Relaxed structures: Pnma CaTiO3(010) on I-42m Cu2ZnGeS4(001)

1 cell of CaTiO3(010) on 1 of Cu2ZnGeS4(001), with [001] along [100]; the film is strained by −1.9% and −3.3% in the plane and +2.0% along its normal. The learned potential PET-MAD placed the film on the substrate, for up to three pairs of terminations. DFT then relaxed up to 6 Å on each side of the interface, with the rest of the substrate held and the rest of the film rigid, and the same atoms of each slab alone.

The interface (10 Ca, 10 Cu, 5 Ge, 30 O, 20 S, 10 Ti and 5 Zn atoms), relaxed in r2SCAN+rVV10:
90
Lattice="5.2623 0 0 0 5.2623 0 0 0 57.6" pbc="T T F"
Cu 2.623 0.004 6.516
S 1.218 1.538 6.774
S 4.032 3.737 6.773
Zn 5.259 0.003 8.106
Ge 2.628 2.635 8.151
S 3.899 1.348 9.504
S 1.359 3.926 9.504
Cu 2.632 0.003 10.807
Cu 0.004 2.632 10.781
S 1.276 1.276 12.101
S 3.986 3.986 12.101
Ge 0 0 13.446
Zn 2.631 2.631 13.446
S 3.986 1.276 14.792
S 1.276 3.986 14.792
Cu 2.631 0 16.091
Cu 0 2.631 16.091
S 1.355 1.355 17.391
S 3.907 3.907 17.391
Zn 0 0 18.736
Ge 2.631 2.631 18.736
S 3.907 1.355 20.082
S 1.355 3.907 20.082
Cu 2.631 0 21.381
Cu 0 2.631 21.381
S 1.276 1.276 22.681
S 3.986 3.986 22.681
Ge 0 0 24.027
Zn 2.631 2.631 24.027
S 3.986 1.276 25.372
S 1.276 3.986 25.372
Cu 5.256 2.638 26.671
Cu 2.642 5.252 26.668
S 1.355 1.347 27.947
S 3.909 3.908 27.975
Ge 2.633 2.599 29.302
Zn 0.035 5.251 29.327
S 4.002 1.453 30.652
S 1.367 3.867 30.656
Cu 3.139 4.9 31.579
O 3.728 4.373 33.322
O 0.571 1.683 33.435
Ca 3.519 2.029 33.499
Ca 0.741 4.592 33.515
O 2.483 0.803 35.12
O 1.872 3.424 35.093
Ti 0.837 1.807 35.271
Ti 3.438 4.466 35.363
O 4.503 2.855 35.537
O 5.079 0.19 35.579
Ca 3.49 1.638 37.286
O 1.185 1.893 37.297
Ca 0.804 4.239 37.297
O 3.119 4.512 37.27
O 5.035 0.248 38.931
O 4.532 2.877 38.934
Ti 0.839 1.813 39.22
Ti 3.47 4.444 39.22
O 2.406 0.746 39.508
O 1.905 3.375 39.512
O 0.472 1.725 41.165
Ca 3.438 2.008 41.164
O 3.847 4.359 41.165
Ca 0.877 4.637 41.164
O 2.405 0.747 42.82
O 1.905 3.376 42.82
Ti 0.837 1.813 43.107
Ti 3.47 4.444 43.107
O 5.034 0.251 43.401
O 4.532 2.879 43.397
Ca 3.5 1.618 45.051
O 1.204 1.902 45.052
Ca 0.802 4.251 45.051
O 3.092 4.527 45.052
O 5.022 0.266 46.671
O 4.537 2.896 46.674
Ti 0.839 1.798 46.958
Ti 3.46 4.427 46.957
O 2.403 0.757 47.278
O 1.895 3.389 47.28
O 0.428 1.738 48.905
O 3.869 4.371 48.906
Ca 3.376 1.986 49.019
Ca 0.924 4.617 49.017
O 2.309 0.617 50.579
O 1.985 3.249 50.579
Ti 0.739 1.872 50.738
Ti 3.562 4.503 50.741
O 5.016 0.25 51.13
O 4.542 2.88 51.124

The strained slab of Pnma CaTiO3(010) alone (10 Ca, 30 O and 10 Ti atoms), relaxed in r2SCAN+rVV10:
50
Lattice="5.2623 0 0 0 5.2623 0 0 0 32" pbc="T T F"
O 0.592 1.721 7.122
O 3.732 4.353 7.122
Ca 3.559 1.989 7.293
Ca 0.763 4.62 7.292
O 2.467 0.795 8.859
O 1.858 3.425 8.857
Ti 0.856 1.823 9.038
Ti 3.465 4.455 9.038
O 5.091 0.191 9.29
O 4.496 2.823 9.289
Ca 3.497 1.622 11.037
O 1.186 1.886 11.019
Ca 0.826 4.253 11.037
O 3.137 4.515 11.018
O 5.043 0.247 12.665
O 4.539 2.877 12.668
Ti 0.846 1.812 12.954
Ti 3.478 4.444 12.955
O 2.414 0.746 13.243
O 1.913 3.375 13.246
O 0.48 1.724 14.899
Ca 3.446 2.007 14.898
O 3.855 4.359 14.899
Ca 0.885 4.636 14.899
O 2.412 0.746 16.554
O 1.913 3.376 16.554
Ti 0.845 1.813 16.841
Ti 3.478 4.443 16.841
O 5.041 0.25 17.136
O 4.54 2.878 17.131
Ca 3.507 1.617 18.786
O 1.212 1.901 18.787
Ca 0.81 4.25 18.785
O 3.1 4.526 18.786
O 5.03 0.265 20.406
O 4.545 2.895 20.408
Ti 0.846 1.797 20.692
Ti 3.468 4.427 20.692
O 2.41 0.757 21.012
O 1.903 3.388 21.014
O 0.436 1.738 22.639
O 3.877 4.37 22.64
Ca 3.383 1.985 22.753
Ca 0.932 4.617 22.752
O 2.317 0.616 24.313
O 1.993 3.248 24.314
Ti 0.746 1.871 24.473
Ti 3.57 4.503 24.475
O 5.023 0.249 24.865
O 4.549 2.879 24.858

The interface (10 Ca, 10 Cu, 5 Ge, 30 O, 20 S, 10 Ti and 5 Zn atoms), relaxed in r2SCAN+rVV10:
90
Lattice="5.2623 0 0 0 5.2623 0 0 0 57.6" pbc="T T F"
Cu 2.623 0.004 6.631
S 1.218 1.538 6.889
S 4.032 3.737 6.889
Zn 5.259 0.003 8.222
Ge 2.628 2.635 8.266
S 3.899 1.348 9.619
S 1.359 3.926 9.619
Cu 2.632 0.003 10.923
Cu 0.004 2.632 10.896
S 1.276 1.276 12.216
S 3.986 3.986 12.216
Ge 0 0 13.562
Zn 2.631 2.631 13.562
S 3.986 1.276 14.907
S 1.276 3.986 14.907
Cu 2.631 0 16.207
Cu 0 2.631 16.207
S 1.355 1.355 17.506
S 3.907 3.907 17.506
Zn 0 0 18.852
Ge 2.631 2.631 18.852
S 3.907 1.355 20.197
S 1.355 3.907 20.197
Cu 2.631 0 21.497
Cu 0 2.631 21.497
S 1.276 1.276 22.797
S 3.986 3.986 22.797
Ge 0 0 24.142
Zn 2.631 2.631 24.142
S 3.986 1.276 25.488
S 1.276 3.986 25.488
Cu 0.005 2.627 26.794
Cu 2.634 5.26 26.767
S 1.365 1.335 28.072
S 3.9 3.917 28.071
Ge 2.636 2.627 29.41
Zn 0.003 5.251 29.445
S 4.001 1.46 30.754
S 1.23 3.742 30.758
Cu 2.513 0.056 31.51
O 4.91 5.007 33.242
O 2.265 0.281 33.412
Ti 3.961 1.246 33.619
Ti 1.27 3.96 33.627
O 2.711 2.825 33.789
O 0.076 2.455 33.901
Ca 1.445 1.364 35.431
Ca 4.039 3.874 35.403
O 3.82 0.922 35.486
O 1.154 4.317 35.489
O 0.195 2.354 37.14
O 2.82 2.875 37.119
Ti 3.868 1.309 37.432
Ti 1.226 3.931 37.433
O 2.314 0.238 37.711
O 4.942 4.995 37.718
Ca 1.047 1.272 39.353
O 3.96 1.674 39.355
O 1.323 3.562 39.354
Ca 3.676 3.969 39.354
O 2.307 0.242 41.008
O 4.936 5.001 41.01
Ti 3.872 1.308 41.296
Ti 1.24 3.94 41.297
O 0.172 2.375 41.589
O 2.805 2.876 41.585
O 3.784 0.942 43.241
Ca 1.433 1.347 43.241
Ca 4.067 3.908 43.24
O 1.156 4.317 43.242
O 0.172 2.375 44.896
O 2.805 2.874 44.897
Ti 3.872 1.307 45.184
Ti 1.24 3.94 45.184
O 2.309 0.241 45.478
O 4.937 5.002 45.473
Ca 1.053 1.292 47.099
O 3.95 1.651 47.109
O 1.317 3.596 47.109
Ca 3.683 3.954 47.099
O 2.253 0.285 48.838
O 4.884 4.961 48.838
Ti 3.883 1.317 49.095
Ti 1.25 3.93 49.095
O 0.213 2.326 49.279
O 2.844 2.921 49.28
Ca 1.419 1.223 50.838
Ca 4.05 4.023 50.84
O 3.776 1.051 51.005
O 1.143 4.199 51.004

The strained slab of Pnma CaTiO3(010) alone (10 Ca, 30 O and 10 Ti atoms), relaxed in r2SCAN+rVV10:
50
Lattice="5.2623 0 0 0 5.2623 0 0 0 32" pbc="T T F"
O 2.308 0.218 7.126
O 4.939 5.005 7.13
Ti 3.934 1.199 7.515
Ti 1.303 4.026 7.515
O 0.045 2.451 7.687
O 2.676 2.77 7.688
Ca 1.419 1.39 9.233
Ca 4.05 3.835 9.233
O 3.803 0.884 9.351
O 1.174 4.339 9.351
O 0.189 2.357 10.977
O 2.819 2.864 10.978
Ti 3.857 1.302 11.297
Ti 1.224 3.928 11.299
O 2.328 0.222 11.598
O 4.957 4.999 11.594
Ca 1.048 1.265 13.214
O 3.961 1.667 13.215
O 1.324 3.555 13.215
Ca 3.677 3.962 13.214
O 2.308 0.235 14.868
O 4.937 4.995 14.871
Ti 3.873 1.302 15.157
Ti 1.242 3.933 15.157
O 0.172 2.368 15.449
O 2.806 2.869 15.445
O 3.784 0.935 17.102
Ca 1.434 1.34 17.101
Ca 4.068 3.901 17.101
O 1.157 4.31 17.102
O 0.173 2.368 18.757
O 2.806 2.868 18.757
Ti 3.873 1.3 19.044
Ti 1.241 3.933 19.044
O 2.31 0.234 19.338
O 4.938 4.995 19.334
Ca 1.054 1.286 20.959
O 3.951 1.644 20.969
O 1.318 3.589 20.969
Ca 3.685 3.947 20.96
O 2.254 0.278 22.699
O 4.885 4.954 22.699
Ti 3.884 1.31 22.955
Ti 1.251 3.923 22.956
O 0.214 2.319 23.139
O 2.845 2.914 23.14
Ca 1.421 1.216 24.698
Ca 4.051 4.016 24.7
O 3.776 1.044 24.865
O 1.144 4.192 24.865
